Relaxed structures from a DFT study of the reaction O-H* + O-W(NtBu)2(NMe2)* → (O)2W(NtBu)2* + HNMe2 (later ligand exchange; following O-H* + W(NtBu)2(NMe2)2 → O-W(NtBu)2(NMe2)* + HNMe2; the grafted W is bonded to one O of the surface) on amorphous SiO2 with 4.1 OH per nm²

They can include metastable forms and reference structures, such as a clean host or a free molecule. Learned potentials proposed many of the starting structures, and made any amorphous part.

A slab (C10H35N3O60Si29W), relaxed in r2SCAN+rVV10 with the first 34 atoms held:
138
Lattice="12.0481 0 0 -0.1842 12.0409 0 0 0 27.5" pbc="T T F"
H 6.495 8.504 6
H 1.397 2.37 6.221
H 5.891 4.253 6.189
H 11.44 11.547 6.235
O 0.269 11.591 6.618
O 0.771 2.226 6.933
O 8.161 3.645 7.092
H 10.633 4.226 7.212
Si 6.606 3.958 7.436
Si 6.571 8.685 7.449
Si 0.771 0.764 7.654
O 7.192 10.182 7.743
H 2.94 4.14 7.884
Si 9.444 3.98 8.027
O 5.941 2.668 8.148
O 7.549 7.546 8.092
O 5.076 8.57 8.086
O 2.237 0.405 8.21
O 6.488 5.182 8.481
O 9.145 0.083 8.704
O 11.695 0.874 8.784
O 9.067 5.368 8.81
O 3.884 10.753 8.875
O 9.703 2.679 8.951
Si 7.654 6.183 8.968
Si 7.948 10.878 9
Si 3.326 0.06 9.347
Si 10.2 1.178 9.301
Si 4.285 9.267 9.312
O 8.806 9.659 9.647
O 2.968 8.441 9.835
O 6.863 11.426 10.101
O 5.329 9.28 10.562
O 2.308 11.819 10.685
Si 3.02 4.293 9.327
O 3.031 5.89 9.445
O 4.472 1.162 9.66
Si 5.367 2.512 9.67
O 4.385 3.744 9.99
O 1.808 3.594 10.148
O 7.317 6.418 10.535
Si 2.861 7.015 10.559
O 6.525 2.618 10.815
O 10.344 1.094 10.903
O 1.412 6.779 11.248
Si 9.193 9.471 11.217
O 11.722 3.275 11.531
O 10.676 9.998 11.51
O 4.139 7.024 11.57
Si 1.288 3.309 11.658
O 8.998 7.957 11.714
Si 7.104 11.488 11.706
O 9.034 3.182 11.775
Si 10.445 2.366 11.912
Si 4.961 8.398 11.909
O 7.96 0.859 12.045
Si 7.605 2.432 12.016
Si 7.653 7.08 11.964
Si 2.004 0.277 12.139
O 8.17 10.354 12.103
O 1.939 1.913 12.212
O 0.328 11.784 12.379
O 6.405 7.995 12.494
O 1.678 4.571 12.633
Si 1.167 6.123 12.712
O 5.86 11.322 12.729
O 3.966 9.249 12.849
Si 11.412 10.581 12.826
O 7.931 6.043 13.167
O 11.69 6.18 13.267
O 2.759 11.611 13.263
O 10.718 1.846 13.406
O 0.214 9.322 13.38
O 7.128 2.756 13.53
O 1.955 7.167 13.693
O 10.351 11.236 13.883
Si 3.362 10.265 13.955
Si 1.16 8.439 14.36
Si 5.948 11.272 14.379
Si 10.322 0.713 14.491
H 2.596 2.848 14.572
H 8.019 10.43 14.55
Si 8.245 6.444 14.723
O 9.71 7.16 14.74
O 8.757 0.954 14.828
Si 11.202 6.56 14.789
Si 7.388 1.847 14.88
O 2.279 9.476 14.883
O 7.125 10.256 14.868
O 4.565 10.672 14.938
O 6.229 0.722 14.961
H 7.022 8.306 15.141
O 7.122 7.373 15.389
O 0.146 7.713 15.407
H 1.783 0.633 15.49
H 4.113 2.614 15.458
C 3.104 3.027 15.519
O 8.362 5.091 15.63
H 3.176 4.107 15.674
O 11.204 5.208 15.672
O 11.239 0.839 15.8
H 9.285 4.85 15.808
H 11.802 1.621 15.988
H 7.53 3.697 16.068
O 7.287 2.757 16.192
H 3.264 0.437 16.437
C 2.258 0.859 16.445
C 2.339 2.371 16.672
N 0.989 2.932 16.716
H 2.678 7.142 16.85
H 1.679 0.375 17.235
W -0.01 4.327 17.199
H 3.584 5.886 17.705
C 2.985 6.788 17.836
H 0.602 8.167 17.92
H 4.066 2.234 17.966
C 3.055 2.647 17.995
N 0.925 5.532 18.046
H 10.772 1.614 18.058
H 3.122 3.72 18.168
N 10.584 3.695 18.312
H 3.61 7.555 18.297
H 9.132 2.185 18.399
C 10.192 2.329 18.634
C 1.755 6.507 18.705
H 2.512 2.194 18.827
H 10.132 5.689 18.839
H 8.77 4.561 18.919
C 0.938 7.792 18.886
C 9.844 4.671 19.104
H 1.548 8.559 19.369
H 0.063 7.602 19.511
H 10.339 2.137 19.704
H 2.747 5.036 19.961
C 2.176 5.958 20.072
H 10.029 4.525 20.175
H 2.796 6.691 20.592
H 1.296 5.749 20.684

A slab (C10H35N3O60Si29W), relaxed in r2SCAN+rVV10 with the first 34 atoms held:
138
Lattice="12.0481 0 0 -0.1842 12.0409 0 0 0 27.5" pbc="T T F"
H 6.495 8.504 6
H 1.397 2.37 6.221
H 5.891 4.253 6.189
H 11.44 11.547 6.235
O 0.269 11.591 6.618
O 0.771 2.226 6.933
O 8.161 3.645 7.092
H 10.633 4.226 7.212
Si 6.606 3.958 7.436
Si 6.571 8.685 7.449
Si 0.771 0.764 7.654
O 7.192 10.182 7.743
H 2.94 4.14 7.884
Si 9.444 3.98 8.027
O 5.941 2.668 8.148
O 7.549 7.546 8.092
O 5.076 8.57 8.086
O 2.237 0.405 8.21
O 6.488 5.182 8.481
O 9.145 0.083 8.704
O 11.695 0.874 8.784
O 9.067 5.368 8.81
O 3.884 10.753 8.875
O 9.703 2.679 8.951
Si 7.654 6.183 8.968
Si 7.948 10.878 9
Si 3.326 0.06 9.347
Si 10.2 1.178 9.301
Si 4.285 9.267 9.312
O 8.806 9.659 9.647
O 2.968 8.441 9.835
O 6.863 11.426 10.101
O 5.329 9.28 10.562
O 2.308 11.819 10.685
Si 3.022 4.297 9.328
O 3.037 5.894 9.446
O 4.472 1.162 9.66
Si 5.368 2.511 9.67
O 4.388 3.744 9.99
O 1.81 3.606 10.155
O 7.316 6.417 10.534
Si 2.861 7.016 10.562
O 6.526 2.612 10.817
O 10.344 1.093 10.903
Si 9.194 9.471 11.216
O 1.415 6.775 11.253
O 11.724 3.276 11.528
O 10.677 9.996 11.512
O 4.139 7.026 11.574
Si 1.29 3.311 11.662
O 9 7.955 11.71
Si 7.105 11.489 11.706
O 9.036 3.182 11.767
Si 10.448 2.367 11.908
Si 4.962 8.399 11.91
Si 7.61 2.431 12.015
Si 7.653 7.082 11.961
Si 2.001 0.278 12.138
O 7.963 0.857 12.054
O 8.169 10.352 12.103
O 1.943 1.913 12.203
O 0.324 11.788 12.378
O 6.409 7.999 12.49
O 1.672 4.571 12.647
Si 1.163 6.124 12.72
O 5.858 11.325 12.726
Si 11.411 10.583 12.826
O 3.975 9.248 12.86
O 7.927 6.046 13.166
O 11.684 6.186 13.274
O 2.753 11.602 13.258
O 10.72 1.85 13.404
O 0.214 9.328 13.387
O 7.144 2.762 13.532
O 1.949 7.17 13.699
O 10.343 11.239 13.879
Si 3.362 10.266 13.959
Si 1.157 8.442 14.368
Si 5.949 11.278 14.376
Si 10.34 0.716 14.492
H 8.013 10.412 14.519
Si 8.231 6.467 14.72
O 9.696 7.184 14.732
H 2.545 2.872 14.848
Si 11.186 6.576 14.791
O 8.788 0.99 14.866
Si 7.402 1.86 14.885
O 2.281 9.477 14.889
O 7.124 10.256 14.86
O 4.561 10.693 14.939
O 6.253 0.725 14.958
H 1.781 1.288 15.061
H 7.016 8.335 15.132
O 7.107 7.4 15.375
O 0.139 7.719 15.414
H 3.495 1.502 15.452
C 2.513 1.981 15.476
O 8.334 5.12 15.636
O 11.163 5.226 15.676
O 11.317 0.804 15.764
H 9.256 4.857 15.793
H 11.739 1.643 16.047
H 7.505 3.72 16.06
O 7.274 2.778 16.191
C 2.138 2.35 16.912
N 0.825 2.981 16.894
H 3.239 4.212 16.873
W 11.825 4.362 17.289
H 2.32 7.387 17.349
H 1.303 0.397 17.38
H 4.163 2.834 17.492
C 3.18 3.309 17.484
H 3.018 0.58 17.784
C 2.051 1.087 17.775
H 10.583 1.606 18.017
H 8.888 2.104 18.165
N 10.272 3.677 18.221
N 0.582 5.579 18.246
H 3.228 6.157 18.243
H 0.067 8.18 18.222
C 2.545 7 18.344
C 9.908 2.297 18.514
H 2.916 3.599 18.503
H 8.367 4.458 18.631
H 9.671 5.652 18.673
H 1.781 1.346 18.801
C 9.41 4.623 18.923
H 3.042 7.785 18.917
C 1.255 6.568 19.046
C 0.318 7.771 19.202
H 9.945 2.12 19.596
H 11.445 7.475 19.706
H 0.801 8.553 19.792
H 9.493 4.494 20.009
H 2.231 5.098 20.307
C 1.571 5.959 20.416
H 0.653 5.633 20.908
H 2.065 6.698 21.05

A slab (C10H35N3O60Si29W), relaxed in r2SCAN+rVV10 with the first 34 atoms held:
138
Lattice="12.0481 0 0 -0.1842 12.0409 0 0 0 27.5" pbc="T T F"
H 6.495 8.504 6
H 1.397 2.37 6.221
H 5.891 4.253 6.189
H 11.44 11.547 6.235
O 0.269 11.591 6.618
O 0.771 2.226 6.933
O 8.161 3.645 7.092
H 10.633 4.226 7.212
Si 6.606 3.958 7.436
Si 6.571 8.685 7.449
Si 0.771 0.764 7.654
O 7.192 10.182 7.743
H 2.94 4.14 7.884
Si 9.444 3.98 8.027
O 5.941 2.668 8.148
O 7.549 7.546 8.092
O 5.076 8.57 8.086
O 2.237 0.405 8.21
O 6.488 5.182 8.481
O 9.145 0.083 8.704
O 11.695 0.874 8.784
O 9.067 5.368 8.81
O 3.884 10.753 8.875
O 9.703 2.679 8.951
Si 7.654 6.183 8.968
Si 7.948 10.878 9
Si 3.326 0.06 9.347
Si 10.2 1.178 9.301
Si 4.285 9.267 9.312
O 8.806 9.659 9.647
O 2.968 8.441 9.835
O 6.863 11.426 10.101
O 5.329 9.28 10.562
O 2.308 11.819 10.685
Si 3.017 4.295 9.326
O 3.023 5.892 9.449
O 4.472 1.164 9.662
Si 5.365 2.516 9.669
O 4.383 3.747 9.988
O 1.807 3.59 10.145
O 7.334 6.41 10.543
Si 2.852 7.017 10.563
O 6.523 2.637 10.814
O 10.35 1.093 10.902
Si 9.187 9.478 11.221
O 1.404 6.78 11.253
O 11.729 3.271 11.534
O 10.673 9.999 11.509
O 4.129 7.028 11.576
Si 1.294 3.306 11.657
O 8.998 7.965 11.729
Si 7.103 11.5 11.706
O 9.048 3.192 11.756
Si 10.451 2.364 11.909
Si 4.956 8.399 11.907
O 7.967 0.873 12.015
Si 7.619 2.445 11.998
Si 7.654 7.085 11.972
Si 2.002 0.276 12.136
O 8.163 10.363 12.104
O 1.946 1.911 12.208
O 0.325 11.787 12.359
O 6.402 7.998 12.48
O 1.684 4.567 12.63
Si 1.155 6.112 12.714
O 5.854 11.37 12.734
Si 11.43 10.571 12.815
O 3.976 9.257 12.857
O 7.921 6.078 13.208
O 11.676 6.163 13.268
O 2.742 11.605 13.269
O 10.711 1.841 13.405
O 0.244 9.314 13.353
O 7.173 2.768 13.524
O 1.948 7.146 13.701
O 10.401 11.22 13.902
Si 3.352 10.262 13.961
Si 1.15 8.421 14.36
Si 5.921 11.346 14.384
Si 10.332 0.697 14.484
H 2.537 2.523 14.557
O 8.738 0.841 14.75
Si 8.149 6.549 14.759
Si 11.243 6.456 14.831
H 8.023 10.738 14.766
Si 7.446 1.842 14.857
O 9.712 6.927 14.897
O 2.28 9.455 14.886
O 7.135 10.382 14.892
O 4.554 10.707 14.935
O 6.21 0.798 14.97
H 7.198 8.658 15.034
O 7.19 7.716 15.285
H 4.083 2.188 15.354
O 0.116 7.708 15.391
C 3.118 2.686 15.465
H 1.663 0.379 15.614
H 3.283 3.761 15.574
O 11.463 5.112 15.673
O 11.171 0.876 15.834
O 7.769 5.32 15.779
H 11.8 1.61 16.015
H 7.716 3.701 16.012
O 7.541 2.749 16.168
H 7.074 5.6 16.384
H 3.153 0.131 16.537
C 2.18 0.625 16.543
H 2.99 6.878 16.542
C 2.373 2.137 16.684
N 1.069 2.791 16.759
W 0.199 4.279 17.224
H 1.59 0.229 17.372
H 3.882 5.608 17.389
C 3.359 6.557 17.517
H 1.072 8.089 17.737
H 4.153 1.948 17.898
H 4.069 7.304 17.879
C 3.173 2.426 17.954
N 1.254 5.45 17.973
H 10.811 1.715 18.125
H 3.313 3.5 18.069
N 10.851 3.79 18.476
C 2.196 6.4 18.505
H 9.257 2.426 18.571
C 1.481 7.744 18.686
H 2.646 2.051 18.834
C 10.336 2.458 18.759
H 10.648 5.788 19.116
H 2.179 8.494 19.062
H 9.177 4.808 19.232
C 10.267 4.795 19.351
H 0.662 7.643 19.401
H 10.511 2.199 19.811
H 3.214 4.938 19.752
C 2.707 5.898 19.859
H 3.408 6.618 20.284
H 10.492 4.574 20.403
H 1.875 5.772 20.553

A slab (C10H35N3O60Si29W), relaxed in r2SCAN+rVV10 with the first 34 atoms held:
138
Lattice="12.0481 0 0 -0.1842 12.0409 0 0 0 27.5" pbc="T T F"
H 6.495 8.504 6
H 1.397 2.37 6.221
H 5.891 4.253 6.189
H 11.44 11.547 6.236
O 0.269 11.59 6.618
O 0.771 2.226 6.933
O 8.161 3.645 7.092
H 10.634 4.226 7.212
Si 6.606 3.958 7.436
Si 6.571 8.685 7.449
Si 0.771 0.764 7.654
O 7.192 10.182 7.744
H 2.94 4.14 7.884
Si 9.444 3.98 8.027
O 5.941 2.668 8.148
O 7.549 7.546 8.092
O 5.076 8.57 8.086
O 2.237 0.405 8.21
O 6.488 5.182 8.481
O 9.145 0.083 8.704
O 11.695 0.874 8.784
O 9.067 5.368 8.81
O 3.884 10.753 8.875
O 9.703 2.679 8.951
Si 7.654 6.183 8.968
Si 7.948 10.878 9
Si 3.326 0.06 9.346
Si 10.2 1.178 9.301
Si 4.285 9.267 9.312
O 8.806 9.659 9.647
O 2.968 8.441 9.835
O 6.863 11.426 10.101
O 5.329 9.28 10.562
O 2.308 11.819 10.685
Si 3.02 4.294 9.328
O 3.041 5.891 9.444
O 4.472 1.161 9.659
Si 5.367 2.511 9.67
O 4.383 3.74 9.992
O 1.806 3.604 10.154
O 7.315 6.419 10.534
Si 2.864 7.014 10.558
O 6.526 2.614 10.812
O 10.341 1.091 10.902
O 1.413 6.775 11.239
Si 9.192 9.469 11.216
O 11.72 3.27 11.535
O 10.676 9.993 11.505
O 4.137 7.026 11.575
Si 1.285 3.311 11.662
O 8.995 7.955 11.714
Si 7.102 11.487 11.707
O 9.033 3.179 11.771
Si 10.442 2.36 11.915
Si 4.96 8.401 11.911
Si 7.604 2.432 12.015
Si 7.651 7.078 11.965
Si 1.999 0.279 12.138
O 7.956 0.857 12.053
O 8.17 10.354 12.103
O 1.945 1.916 12.211
O 0.32 11.79 12.363
O 6.404 7.993 12.496
O 1.669 4.574 12.64
Si 1.159 6.128 12.706
O 5.856 11.316 12.726
O 3.963 9.254 12.848
Si 11.411 10.585 12.817
O 7.931 6.035 13.162
O 11.68 6.2 13.253
O 2.744 11.615 13.272
O 10.711 1.838 13.407
O 0.221 9.332 13.374
O 7.122 2.765 13.525
O 1.95 7.168 13.689
O 10.348 11.236 13.873
Si 3.359 10.269 13.956
Si 1.158 8.445 14.356
Si 5.947 11.272 14.377
Si 10.315 0.705 14.496
H 8.011 10.407 14.536
H 2.68 2.137 14.737
Si 8.249 6.425 14.721
O 9.701 7.171 14.735
H 3.438 4.409 14.774
Si 11.193 6.574 14.779
O 6.232 0.724 14.947
O 8.762 0.991 14.851
Si 7.377 1.862 14.88
O 2.284 9.472 14.885
O 7.118 10.251 14.866
O 4.56 10.682 14.937
H 7.009 8.267 15.154
O 7.111 7.333 15.392
O 0.144 7.721 15.402
O 8.4 5.066 15.609
O 11.211 5.217 15.653
O 11.283 0.783 15.772
C 2.32 2.226 15.766
C 3.097 4.503 15.811
H 9.328 4.857 15.811
H 1.469 1.563 15.898
N 1.957 3.613 16.034
H 2.825 5.544 15.986
H 7.541 3.699 16.079
O 7.243 2.774 16.187
H 11.284 1.574 16.358
H 3.134 1.912 16.431
H 3.929 4.238 16.473
W 0.363 4.296 16.893
N 11.478 2.957 17.622
H 2.31 7.647 17.551
H 9.159 1.607 17.855
N 0.856 5.473 18.076
H 10.476 0.466 18.19
H -0.114 7.944 18.189
H 3.322 6.473 18.413
C 2.501 7.183 18.521
C 9.925 1.322 18.58
H 9.262 3.959 18.781
C 10.862 2.499 18.868
C 1.24 6.478 19.032
C 0.091 7.485 19.156
H 2.808 7.964 19.22
H 0.516 1.263 19.383
H 9.426 1.02 19.502
C 10.052 3.651 19.47
H 11.232 6.989 19.507
H 10.699 4.508 19.665
C 11.973 2.066 19.827
H 0.357 8.269 19.867
H 0.587 2.906 20.041
H 2.308 5.067 20.283
H 9.587 3.338 20.407
C 1.519 5.813 20.382
H 11.547 1.705 20.765
H 0.622 5.323 20.763
H 1.838 6.563 21.108

A slab (C8H28N2O60Si29W), relaxed in r2SCAN+rVV10 with the first 34 atoms held:
128
Lattice="12.0481 0 0 -0.1842 12.0409 0 0 0 27.5" pbc="T T F"
H 6.495 8.504 6
H 1.397 2.37 6.221
H 5.891 4.253 6.189
H 11.44 11.547 6.236
O 0.269 11.59 6.618
O 0.771 2.226 6.933
O 8.161 3.645 7.092
H 10.634 4.226 7.212
Si 6.606 3.958 7.436
Si 6.571 8.685 7.449
Si 0.771 0.764 7.654
O 7.192 10.182 7.744
H 2.94 4.14 7.884
Si 9.444 3.98 8.027
O 5.941 2.668 8.148
O 7.549 7.546 8.092
O 5.076 8.57 8.086
O 2.237 0.405 8.21
O 6.488 5.182 8.481
O 9.145 0.083 8.704
O 11.695 0.874 8.784
O 9.067 5.368 8.81
O 3.884 10.753 8.875
O 9.703 2.679 8.951
Si 7.654 6.183 8.968
Si 7.948 10.878 9
Si 3.326 0.06 9.346
Si 10.2 1.178 9.301
Si 4.285 9.267 9.312
O 8.806 9.659 9.647
O 2.968 8.441 9.835
O 6.863 11.426 10.101
O 5.329 9.28 10.562
O 2.308 11.819 10.685
Si 3.018 4.289 9.317
O 3.02 5.885 9.432
O 4.466 1.165 9.656
Si 5.356 2.516 9.663
O 4.384 3.752 9.987
O 1.812 3.552 10.109
O 7.324 6.411 10.539
Si 2.846 7.01 10.544
O 6.504 2.614 10.809
O 10.333 1.104 10.901
O 1.378 6.772 11.196
Si 9.166 9.491 11.241
O 11.713 3.303 11.464
Si 1.282 3.295 11.619
O 4.12 7.015 11.561
O 10.612 10.047 11.649
O 8.999 3.216 11.698
O 8.983 7.969 11.721
Si 7.075 11.504 11.708
Si 10.418 2.423 11.844
Si 4.948 8.387 11.903
Si 7.59 2.449 11.998
Si 7.649 7.076 11.97
Si 1.991 0.259 12.143
O 7.939 0.873 12.057
O 8.121 10.359 12.114
O 1.902 1.896 12.2
O 0.328 11.745 12.395
O 6.387 7.973 12.492
O 1.696 4.566 12.565
Si 1.154 6.105 12.66
O 5.816 11.339 12.712
O 3.957 9.238 12.846
Si 11.381 10.621 12.955
O 7.944 6.05 13.18
O 11.692 6.083 13.25
O 2.735 11.589 13.276
O 10.661 1.962 13.355
O 7.13 2.806 13.51
O 1.924 7.183 13.613
O 0.085 9.322 13.568
Si 3.336 10.233 13.961
H 3.531 2.907 14.069
O 10.447 11.407 14.061
Si 1.12 8.377 14.401
Si 5.907 11.298 14.363
Si 10.316 0.914 14.534
H 3.475 4.603 14.579
Si 8.256 6.454 14.737
H 8.01 10.599 14.683
Si 11.238 6.369 14.805
O 9.774 7.035 14.8
O 6.195 0.758 14.91
O 8.736 1.042 14.854
Si 7.338 1.897 14.867
C 3.738 3.592 14.892
O 2.262 9.422 14.88
O 7.107 10.318 14.867
O 4.541 10.671 14.931
H 4.806 3.565 15.113
H 7.103 8.396 15.085
O 0.208 7.5 15.438
O 7.19 7.47 15.361
O 11.174 4.951 15.595
H 3.1 1.065 15.743
O 8.259 5.111 15.67
O 11.183 1.475 15.77
N 1.541 3.225 15.852
H 9.153 4.909 15.982
C 2.959 3.188 16.147
H 7.416 3.736 16.08
O 7.16 2.796 16.177
W 11.883 3.238 16.23
C 3.326 1.759 16.554
H 4.393 1.695 16.771
H 2.979 5.184 16.994
C 3.273 4.171 17.276
H 2.761 1.457 17.438
H 4.345 4.164 17.485
N 11.641 3.308 17.948
H 2.739 3.895 18.185
H 1.705 2.468 19.441
C 11.754 3.318 19.384
H 1.13 4.957 19.425
H 0.403 1.269 19.455
H 11.486 5.465 19.514
H 10.03 2.02 19.6
H 9.64 3.745 19.627
C 0.709 2.249 19.825
C 0.153 4.709 19.841
C 10.365 2.997 19.949
H 0.759 2.211 20.914
H 0.219 4.741 20.93
H 10.399 2.988 21.04

A slab (C8H28N2O60Si29W), relaxed in r2SCAN+rVV10 with the first 34 atoms held:
128
Lattice="12.0481 0 0 -0.1842 12.0409 0 0 0 27.5" pbc="T T F"
H 6.495 8.504 6
H 1.397 2.37 6.221
H 5.891 4.253 6.189
H 11.44 11.547 6.236
O 0.269 11.59 6.618
O 0.771 2.226 6.933
O 8.161 3.645 7.092
H 10.634 4.226 7.212
Si 6.606 3.958 7.436
Si 6.571 8.685 7.449
Si 0.771 0.764 7.654
O 7.192 10.182 7.744
H 2.94 4.14 7.884
Si 9.444 3.98 8.027
O 5.941 2.668 8.148
O 7.549 7.546 8.092
O 5.076 8.57 8.086
O 2.237 0.405 8.21
O 6.488 5.182 8.481
O 9.145 0.083 8.704
O 11.695 0.874 8.784
O 9.067 5.368 8.81
O 3.884 10.753 8.875
O 9.703 2.679 8.951
Si 7.654 6.183 8.968
Si 7.948 10.878 9
Si 3.326 0.06 9.346
Si 10.2 1.178 9.301
Si 4.285 9.267 9.312
O 8.806 9.659 9.647
O 2.968 8.441 9.835
O 6.863 11.426 10.101
O 5.329 9.28 10.562
O 2.308 11.819 10.685
Si 3.019 4.288 9.317
O 3.023 5.884 9.432
O 4.466 1.165 9.655
Si 5.356 2.515 9.664
O 4.384 3.751 9.988
O 1.811 3.551 10.107
O 7.323 6.411 10.539
Si 2.846 7.01 10.543
O 6.505 2.613 10.809
O 10.333 1.104 10.901
O 1.377 6.774 11.191
Si 9.165 9.49 11.241
O 11.712 3.304 11.463
Si 1.281 3.295 11.617
O 4.119 7.015 11.562
O 10.611 10.046 11.649
O 8.998 3.215 11.701
O 8.982 7.968 11.721
Si 7.074 11.504 11.708
Si 10.418 2.423 11.845
Si 4.947 8.387 11.903
Si 7.59 2.447 12
Si 7.648 7.076 11.97
Si 1.99 0.259 12.142
O 7.94 0.872 12.057
O 8.12 10.357 12.115
O 1.898 1.895 12.197
O 0.327 11.744 12.394
O 6.386 7.973 12.493
O 1.694 4.568 12.56
Si 1.151 6.106 12.654
O 5.815 11.341 12.713
O 3.957 9.239 12.846
Si 11.38 10.62 12.954
O 7.943 6.049 13.18
O 11.688 6.088 13.241
O 2.733 11.59 13.277
O 10.664 1.961 13.356
O 7.129 2.803 13.511
O 1.923 7.183 13.608
O 0.083 9.32 13.567
Si 3.335 10.234 13.96
H 3.55 2.753 14.081
O 10.447 11.406 14.061
H 3.49 4.489 14.432
Si 1.119 8.375 14.399
Si 5.905 11.298 14.364
Si 10.318 0.913 14.536
Si 8.256 6.451 14.737
H 8.007 10.589 14.677
C 3.752 3.511 14.838
Si 11.238 6.367 14.797
O 9.773 7.033 14.799
O 6.196 0.756 14.914
O 8.737 1.042 14.855
Si 7.338 1.895 14.869
O 2.261 9.42 14.878
O 7.103 10.314 14.867
O 4.538 10.672 14.932
H 4.819 3.505 15.066
H 7.097 8.389 15.086
O 0.208 7.495 15.435
O 7.189 7.465 15.364
O 11.175 4.944 15.579
O 8.262 5.108 15.669
O 11.186 1.47 15.772
N 1.549 3.228 15.82
H 3.118 1.072 15.913
H 9.159 4.898 15.967
C 2.968 3.223 16.12
H 7.418 3.735 16.081
O 7.162 2.796 16.178
W 11.894 3.235 16.215
C 3.343 1.839 16.657
H 2.988 5.291 16.768
H 4.412 1.802 16.873
C 3.272 4.31 17.153
H 4.34 4.32 17.379
H 2.785 1.615 17.567
N 11.671 3.327 17.935
H 2.721 4.128 18.076
H 1.038 5.16 19.304
C 11.788 3.421 19.367
H 11.361 5.546 19.366
H 1.799 2.734 19.465
H 0.596 1.439 19.555
H 9.647 3.692 19.592
H 10.174 2.006 19.679
C 0.081 4.867 19.737
C 0.823 2.46 19.864
C 10.43 3.028 19.959
H 0.142 4.971 20.822
H 0.876 2.492 20.954
H 10.464 3.096 21.048

A slab (C8H28N2O60Si29W), relaxed in r2SCAN+rVV10 with the first 34 atoms held:
128
Lattice="12.0481 0 0 -0.1842 12.0409 0 0 0 27.5" pbc="T T F"
H 6.495 8.504 6
H 1.397 2.37 6.221
H 5.891 4.253 6.189
H 11.44 11.547 6.236
O 0.269 11.59 6.618
O 0.771 2.226 6.933
O 8.161 3.645 7.092
H 10.634 4.226 7.212
Si 6.606 3.958 7.436
Si 6.571 8.685 7.449
Si 0.771 0.764 7.654
O 7.192 10.182 7.744
H 2.94 4.14 7.884
Si 9.444 3.98 8.027
O 5.941 2.668 8.148
O 7.549 7.546 8.092
O 5.076 8.57 8.086
O 2.237 0.405 8.21
O 6.488 5.182 8.481
O 9.145 0.083 8.704
O 11.695 0.874 8.784
O 9.067 5.368 8.81
O 3.884 10.753 8.875
O 9.703 2.679 8.951
Si 7.654 6.183 8.968
Si 7.948 10.878 9
Si 3.326 0.06 9.346
Si 10.2 1.178 9.301
Si 4.285 9.267 9.312
O 8.806 9.659 9.647
O 2.968 8.441 9.835
O 6.863 11.426 10.101
O 5.329 9.28 10.562
O 2.308 11.819 10.685
Si 3.022 4.291 9.317
O 3.038 5.889 9.421
O 4.466 1.165 9.656
Si 5.357 2.514 9.663
O 4.386 3.75 9.986
O 1.815 3.567 10.119
O 7.327 6.411 10.54
Si 2.855 7.007 10.538
O 6.506 2.615 10.807
O 10.333 1.104 10.901
O 1.389 6.753 11.185
Si 9.168 9.491 11.241
O 11.717 3.298 11.47
Si 1.285 3.296 11.627
O 4.126 7.013 11.559
O 10.614 10.049 11.646
O 8.999 3.217 11.697
O 8.985 7.969 11.722
Si 7.076 11.504 11.708
Si 10.417 2.422 11.846
Si 4.95 8.386 11.903
Si 7.59 2.45 11.998
Si 7.651 7.077 11.971
Si 1.992 0.259 12.144
O 7.938 0.874 12.057
O 8.123 10.36 12.114
O 1.91 1.897 12.204
O 0.327 11.751 12.398
O 6.39 7.975 12.492
O 1.694 4.561 12.587
Si 1.157 6.104 12.655
O 5.816 11.339 12.711
O 3.958 9.235 12.846
Si 11.379 10.624 12.953
O 7.944 6.052 13.183
O 11.688 6.101 13.227
O 2.735 11.584 13.274
O 10.651 1.957 13.356
O 7.125 2.81 13.507
O 1.925 7.189 13.601
O 0.085 9.327 13.567
Si 3.336 10.23 13.961
O 10.439 11.404 14.058
H 3.418 3.291 14.323
Si 1.119 8.377 14.396
Si 5.904 11.302 14.362
Si 10.303 0.909 14.534
Si 8.255 6.46 14.739
H 8.01 10.614 14.688
Si 11.24 6.368 14.786
O 9.775 7.033 14.799
O 6.182 0.764 14.905
O 8.721 1.037 14.85
Si 7.328 1.9 14.865
O 2.262 9.419 14.88
O 7.108 10.327 14.869
O 4.541 10.668 14.931
H 7.112 8.41 15.083
H 3.335 4.846 15.168
C 3.633 3.8 15.263
H 4.708 3.758 15.448
O 0.208 7.495 15.428
O 7.195 7.484 15.359
O 11.187 4.937 15.549
H 3.056 1.142 15.564
O 8.247 5.121 15.679
O 11.166 1.465 15.772
H 9.132 4.921 16.017
N 1.476 3.201 16.143
H 7.408 3.739 16.076
O 7.157 2.798 16.176
W 11.787 3.236 16.299
C 2.891 3.126 16.422
C 3.28 1.647 16.505
H 4.35 1.554 16.697
H 2.729 1.152 17.307
C 3.218 3.835 17.735
H 2.88 4.873 17.709
H 4.297 3.824 17.896
N 11.267 3.358 17.955
H 2.737 3.33 18.572
H 9.486 4.906 19.151
H 9.199 2.388 19.257
H 11.095 5.623 19.35
C 11.084 3.454 19.378
H 10.597 1.349 19.57
C 10.44 4.813 19.673
C 10.145 2.316 19.795
H 1.036 4.154 19.826
H 0.861 2.389 19.851
C 0.375 3.333 20.104
H 10.261 4.916 20.745
H 9.947 2.369 20.867
H 0.218 3.365 21.184
